Relaxed structures: Fm-3m LiCl(100) on I4/mmm Ba2ZrS4(001)

10 cells of LiCl(100) on 5 of Ba2ZrS4(001), with [021] along [2-10]; the film is strained by −2.4% and −2.4% in the plane and +1.9% along its normal. The learned potential PET-MAD placed the film on the substrate, for up to three pairs of terminations. DFT then relaxed up to 6 Å on each side of the interface, with the rest of the substrate held and the rest of the film rigid, and the same atoms of each slab alone.

The interface (30 Ba, 80 Cl, 80 Li, 60 S and 15 Zr atoms), relaxed in r2SCAN+rVV10:
265
Lattice="4.9585 9.917 0 -9.917 4.9585 0 0 0 56" pbc="T T F"
S -4.964 4.953 6.96
S -0.006 4.953 6.96
S -4.964 9.911 6.96
S -0.006 9.911 6.96
S 4.952 9.911 6.96
Ba -2.472 2.478 7.395
Ba -7.431 7.436 7.395
Ba -2.472 7.436 7.395
Ba 2.486 7.436 7.395
Ba -2.472 12.395 7.395
S -4.952 2.477 9.534
S 0.006 2.477 9.534
Zr -9.914 4.956 9.498
S -7.437 4.956 9.533
Zr -4.955 4.956 9.498
S -2.478 4.956 9.533
Zr 0.003 4.956 9.498
S -4.952 7.435 9.534
S 0.006 7.435 9.534
S -7.437 9.915 9.533
Zr -4.955 9.915 9.498
S -2.478 9.915 9.533
Zr 0.003 9.915 9.498
S 2.48 9.915 9.533
S -4.952 12.393 9.534
Ba -2.479 2.479 11.769
Ba -7.438 7.438 11.769
Ba -2.479 7.438 11.769
Ba 2.479 7.438 11.769
Ba -2.479 12.396 11.769
S 0 0 12.112
S -4.958 4.958 12.112
S 0 4.958 12.112
S -4.958 9.917 12.112
S 0 9.917 12.112
S -2.479 2.479 14.836
S -7.438 7.438 14.836
S -2.479 7.438 14.836
S 2.479 7.438 14.836
S -2.479 12.396 14.836
Ba 0 0 15.179
Ba -4.958 4.958 15.179
Ba 0 4.958 15.179
Ba -4.958 9.917 15.179
Ba 0 9.917 15.179
S -4.958 2.479 17.415
Zr -2.479 2.479 17.415
S 0 2.479 17.415
S -7.438 4.958 17.415
S -2.479 4.958 17.415
S 2.479 4.958 17.415
Zr -7.438 7.438 17.415
S -4.959 7.438 17.415
Zr -2.479 7.438 17.415
S 0 7.438 17.415
Zr 2.479 7.438 17.415
S -2.479 9.917 17.415
S 2.479 9.917 17.415
S -4.958 12.396 17.415
Zr -2.479 12.396 17.415
Ba 0 0 19.651
Ba -4.958 4.958 19.651
Ba 0 4.958 19.651
Ba -4.958 9.917 19.651
Ba 0 9.917 19.651
S -2.479 2.479 19.994
S -7.438 7.438 19.994
S -2.479 7.438 19.994
S 2.479 7.438 19.994
S -2.479 12.396 19.994
S 0 0 22.718
S -4.958 4.958 22.718
S 0 4.958 22.718
S -4.958 9.917 22.718
S 0 9.917 22.718
Ba -2.479 2.479 23.06
Ba -7.438 7.438 23.06
Ba -2.479 7.438 23.06
Ba 2.479 7.438 23.06
Ba -2.479 12.396 23.06
S 0.038 2.475 25.206
S -2.474 4.993 25.207
S 2.476 9.879 25.203
S -0.034 12.401 25.205
Zr -4.954 4.964 25.296
Zr 0.006 4.953 25.298
S 2.474 5.007 25.323
S -4.997 7.431 25.323
S -2.472 9.876 25.347
Zr -0.003 9.921 25.3
Zr 4.953 9.913 25.303
S -4.907 12.402 25.346
S -7.436 4.962 25.444
S -0.001 7.439 25.443
Zr -4.958 9.917 25.361
Ba -2.476 2.482 27.343
Ba -2.535 7.32 27.544
Ba -7.538 7.503 27.545
Ba -2.348 12.36 27.549
Ba 2.529 7.55 27.551
S -0.089 4.765 27.849
S -4.764 4.864 27.851
S -4.987 9.889 27.866
S 4.757 10.014 27.851
S 0.104 10.118 27.852
Li -0.778 0.431 30.218
Li -0.411 4.172 30.216
Li -4.153 4.537 30.221
Li 0.433 10.71 30.22
Cl -2.464 2.488 30.467
Cl -2.048 6.075 30.633
Cl -8.79 7.025 30.634
Cl 2.076 8.816 30.645
Cl -1.091 12.816 30.64
Cl 1.592 5.51 30.908
Cl -5.485 6.535 30.921
Cl -1.556 9.379 30.922
Cl -4.395 13.306 30.909
Li -7.42 4.964 31.09
Li 0.015 7.441 31.09
Li -6.897 8.513 31.249
Cl -4.938 9.922 31.243
Li -3.531 7.961 31.256
Li -2.98 11.334 31.258
Li -6.348 11.881 31.252
Li -2.462 2.485 33.297
Cl -0.97 0.523 33.44
Cl -0.501 3.976 33.44
Cl -3.952 4.446 33.445
Cl 0.535 10.912 33.447
Li 0.933 2.011 33.523
Li -5.857 2.962 33.534
Cl -7.421 4.963 33.496
Li 1.457 5.44 33.48
Li -1.988 5.88 33.535
Li -5.417 6.405 33.481
Cl 0.017 7.442 33.495
Li 2.02 9.008 33.514
Li -1.423 9.449 33.483
Li -4.466 13.44 33.488
Cl 3.465 6.985 33.609
Cl -3.43 7.901 33.613
Cl -6.963 8.412 33.608
Li -4.943 9.922 33.631
Cl -2.921 11.435 33.613
Li -0.975 0.501 36.111
Cl -2.462 2.485 36.111
Cl -5.933 2.981 36.111
Li -0.479 3.972 36.111
Li -3.95 4.468 36.111
Li -7.421 4.964 36.111
Cl 1.505 5.46 36.111
Cl -1.966 5.956 36.111
Cl -5.437 6.451 36.111
Cl -8.908 6.947 36.111
Li 0.017 7.443 36.111
Li -3.454 7.939 36.111
Li -6.925 8.435 36.111
Cl 2 8.931 36.111
Cl -1.471 9.427 36.111
Cl -4.941 9.922 36.111
Li 0.513 10.914 36.111
Li -2.958 11.41 36.111
Li -6.429 11.906 36.111
Cl -4.446 13.393 36.111
Cl -0.975 0.501 38.701
Li -2.462 2.485 38.701
Li -5.933 2.981 38.701
Cl -0.479 3.972 38.701
Cl -3.95 4.468 38.701
Cl -7.421 4.964 38.701
Li 1.505 5.46 38.701
Li -1.966 5.956 38.701
Li -5.437 6.451 38.701
Li -8.908 6.947 38.701
Cl 0.017 7.443 38.701
Cl -3.454 7.939 38.701
Cl -6.925 8.435 38.701
Li 2 8.931 38.701
Li -1.471 9.427 38.701
Li -4.941 9.922 38.701
Cl 0.513 10.914 38.701
Cl -2.958 11.41 38.701
Cl -6.429 11.906 38.701
Li -4.446 13.393 38.701
Li -0.975 0.501 41.291
Cl -2.462 2.485 41.291
Cl -5.933 2.981 41.291
Li -0.479 3.972 41.291
Li -3.95 4.468 41.291
Li -7.421 4.964 41.291
Cl 1.505 5.46 41.291
Cl -1.966 5.956 41.291
Cl -5.437 6.451 41.291
Cl -8.908 6.947 41.291
Li 0.017 7.443 41.291
Li -3.454 7.939 41.291
Li -6.925 8.435 41.291
Cl 2 8.931 41.291
Cl -1.471 9.427 41.291
Cl -4.941 9.922 41.291
Li 0.513 10.914 41.291
Li -2.958 11.41 41.291
Li -6.429 11.906 41.291
Cl -4.446 13.393 41.291
Cl -0.975 0.501 43.881
Li -2.462 2.485 43.881
Li -5.933 2.981 43.881
Cl -0.479 3.972 43.881
Cl -3.95 4.468 43.881
Cl -7.421 4.964 43.881
Li 1.505 5.46 43.881
Li -1.966 5.956 43.881
Li -5.437 6.451 43.881
Li -8.908 6.947 43.881
Cl 0.017 7.443 43.881
Cl -3.454 7.939 43.881
Cl -6.925 8.435 43.881
Li 2 8.931 43.881
Li -1.471 9.427 43.881
Li -4.941 9.922 43.881
Cl 0.513 10.914 43.881
Cl -2.958 11.41 43.881
Cl -6.429 11.906 43.881
Li -4.446 13.393 43.881
Cl -2.462 2.483 46.44
Cl -5.933 2.979 46.44
Cl 1.505 5.458 46.44
Cl -1.966 5.954 46.44
Cl -5.437 6.45 46.44
Cl -8.908 6.946 46.44
Cl 2.001 8.929 46.44
Cl -1.47 9.425 46.44
Cl -4.941 9.921 46.44
Cl -4.445 13.392 46.44
Li -0.969 0.506 46.508
Li -0.473 3.977 46.508
Li -3.944 4.473 46.508
Li -7.415 4.969 46.508
Li 0.023 7.448 46.508
Li -3.448 7.944 46.508
Li -6.919 8.44 46.508
Li 0.519 10.919 46.508
Li -2.952 11.415 46.508
Li -6.423 11.911 46.508
Li -2.46 2.487 48.893
Li -5.931 2.983 48.893
Li 1.507 5.462 48.893
Li -1.964 5.958 48.893
Li -5.435 6.454 48.893
Li -8.906 6.95 48.893
Li 2.003 8.933 48.893
Li -1.468 9.429 48.893
Li -4.939 9.925 48.893
Li -4.443 13.396 48.893
Cl -0.972 0.499 49.079
Cl -0.477 3.97 49.079
Cl -3.947 4.466 49.079
Cl -7.419 4.962 49.079
Cl 0.019 7.441 49.079
Cl -3.452 7.937 49.079
Cl -6.923 8.433 49.079
Cl 0.515 10.912 49.079
Cl -2.956 11.408 49.079
Cl -6.427 11.904 49.079

The strained slab of Fm-3m LiCl(100) alone (80 Cl and 80 Li atoms), relaxed in r2SCAN+rVV10:
160
Lattice="4.9585 9.917 0 -9.917 4.9585 0 0 0 32" pbc="T T F"
Cl -2.462 2.483 6.913
Cl -5.933 2.975 6.913
Cl 1.505 5.461 6.917
Cl -1.967 5.955 6.915
Cl -5.436 6.447 6.912
Cl -8.907 6.946 6.915
Cl 1.997 8.931 6.914
Cl -1.471 9.424 6.914
Cl -4.942 9.919 6.915
Cl -4.447 13.391 6.913
Li -0.975 0.503 7.112
Li -0.48 3.977 7.112
Li -3.951 4.469 7.11
Li -7.421 4.964 7.111
Li 0.018 7.446 7.112
Li -3.453 7.946 7.111
Li -6.92 8.434 7.111
Li 0.505 10.925 7.105
Li -2.959 11.412 7.111
Li -6.433 11.911 7.11
Li -2.461 2.484 9.474
Li -5.933 2.982 9.478
Li 1.505 5.464 9.473
Li -1.969 5.958 9.469
Li -5.438 6.455 9.475
Li -8.91 6.95 9.474
Li 2 8.933 9.47
Li -1.47 9.427 9.478
Li -4.942 9.924 9.475
Li -4.449 13.399 9.473
Cl -0.974 0.501 9.559
Cl -0.48 3.97 9.558
Cl -3.95 4.466 9.557
Cl -7.42 4.963 9.557
Cl 0.018 7.441 9.558
Cl -3.453 7.938 9.558
Cl -6.925 8.434 9.559
Cl 0.514 10.913 9.559
Cl -2.956 11.408 9.557
Cl -6.428 11.906 9.557
Li -0.975 0.501 12.12
Cl -2.462 2.485 12.12
Cl -5.933 2.981 12.12
Li -0.479 3.972 12.12
Li -3.95 4.468 12.12
Li -7.421 4.964 12.12
Cl 1.505 5.46 12.12
Cl -1.966 5.956 12.12
Cl -5.437 6.452 12.12
Cl -8.908 6.947 12.12
Li 0.017 7.443 12.12
Li -3.454 7.939 12.12
Li -6.925 8.435 12.12
Cl 2 8.931 12.12
Cl -1.471 9.427 12.12
Cl -4.942 9.923 12.12
Li 0.513 10.914 12.12
Li -2.958 11.41 12.12
Li -6.429 11.906 12.12
Cl -4.446 13.393 12.12
Cl -0.975 0.501 14.71
Li -2.462 2.485 14.71
Li -5.933 2.981 14.71
Cl -0.479 3.972 14.71
Cl -3.95 4.468 14.71
Cl -7.421 4.964 14.71
Li 1.505 5.46 14.71
Li -1.966 5.956 14.71
Li -5.437 6.452 14.71
Li -8.908 6.947 14.71
Cl 0.017 7.443 14.71
Cl -3.454 7.939 14.71
Cl -6.925 8.435 14.71
Li 2 8.931 14.71
Li -1.471 9.427 14.71
Li -4.942 9.923 14.71
Cl 0.513 10.914 14.71
Cl -2.958 11.41 14.71
Cl -6.429 11.906 14.71
Li -4.446 13.393 14.71
Li -0.975 0.501 17.3
Cl -2.462 2.485 17.3
Cl -5.933 2.981 17.3
Li -0.479 3.972 17.3
Li -3.95 4.468 17.3
Li -7.421 4.964 17.3
Cl 1.505 5.46 17.3
Cl -1.966 5.956 17.3
Cl -5.437 6.452 17.3
Cl -8.908 6.947 17.3
Li 0.017 7.443 17.3
Li -3.454 7.939 17.3
Li -6.925 8.435 17.3
Cl 2 8.931 17.3
Cl -1.471 9.427 17.3
Cl -4.942 9.923 17.3
Li 0.513 10.914 17.3
Li -2.958 11.41 17.3
Li -6.429 11.906 17.3
Cl -4.446 13.393 17.3
Cl -0.975 0.501 19.89
Li -2.462 2.485 19.89
Li -5.933 2.981 19.89
Cl -0.479 3.972 19.89
Cl -3.95 4.468 19.89
Cl -7.421 4.964 19.89
Li 1.505 5.46 19.89
Li -1.966 5.956 19.89
Li -5.437 6.452 19.89
Li -8.908 6.947 19.89
Cl 0.017 7.443 19.89
Cl -3.454 7.939 19.89
Cl -6.925 8.435 19.89
Li 2 8.931 19.89
Li -1.471 9.427 19.89
Li -4.942 9.923 19.89
Cl 0.513 10.914 19.89
Cl -2.958 11.41 19.89
Cl -6.429 11.906 19.89
Li -4.446 13.393 19.89
Cl -2.462 2.483 22.449
Cl -5.933 2.979 22.449
Cl 1.505 5.458 22.449
Cl -1.966 5.954 22.449
Cl -5.437 6.45 22.449
Cl -8.908 6.946 22.449
Cl 2.001 8.929 22.449
Cl -1.47 9.425 22.449
Cl -4.941 9.921 22.449
Cl -4.445 13.392 22.449
Li -0.969 0.506 22.517
Li -0.473 3.977 22.517
Li -3.944 4.473 22.517
Li -7.415 4.969 22.517
Li 0.023 7.448 22.517
Li -3.448 7.944 22.517
Li -6.919 8.44 22.517
Li 0.518 10.919 22.517
Li -2.953 11.415 22.517
Li -6.423 11.911 22.517
Li -2.46 2.487 24.902
Li -5.931 2.983 24.902
Li 1.507 5.462 24.902
Li -1.964 5.958 24.902
Li -5.435 6.454 24.902
Li -8.906 6.95 24.902
Li 2.002 8.933 24.902
Li -1.468 9.429 24.902
Li -4.939 9.925 24.902
Li -4.444 13.396 24.902
Cl -0.973 0.5 25.088
Cl -0.477 3.97 25.088
Cl -3.948 4.466 25.088
Cl -7.419 4.962 25.088
Cl 0.019 7.441 25.088
Cl -3.452 7.937 25.088
Cl -6.923 8.433 25.088
Cl 0.515 10.912 25.088
Cl -2.956 11.408 25.088
Cl -6.427 11.904 25.088
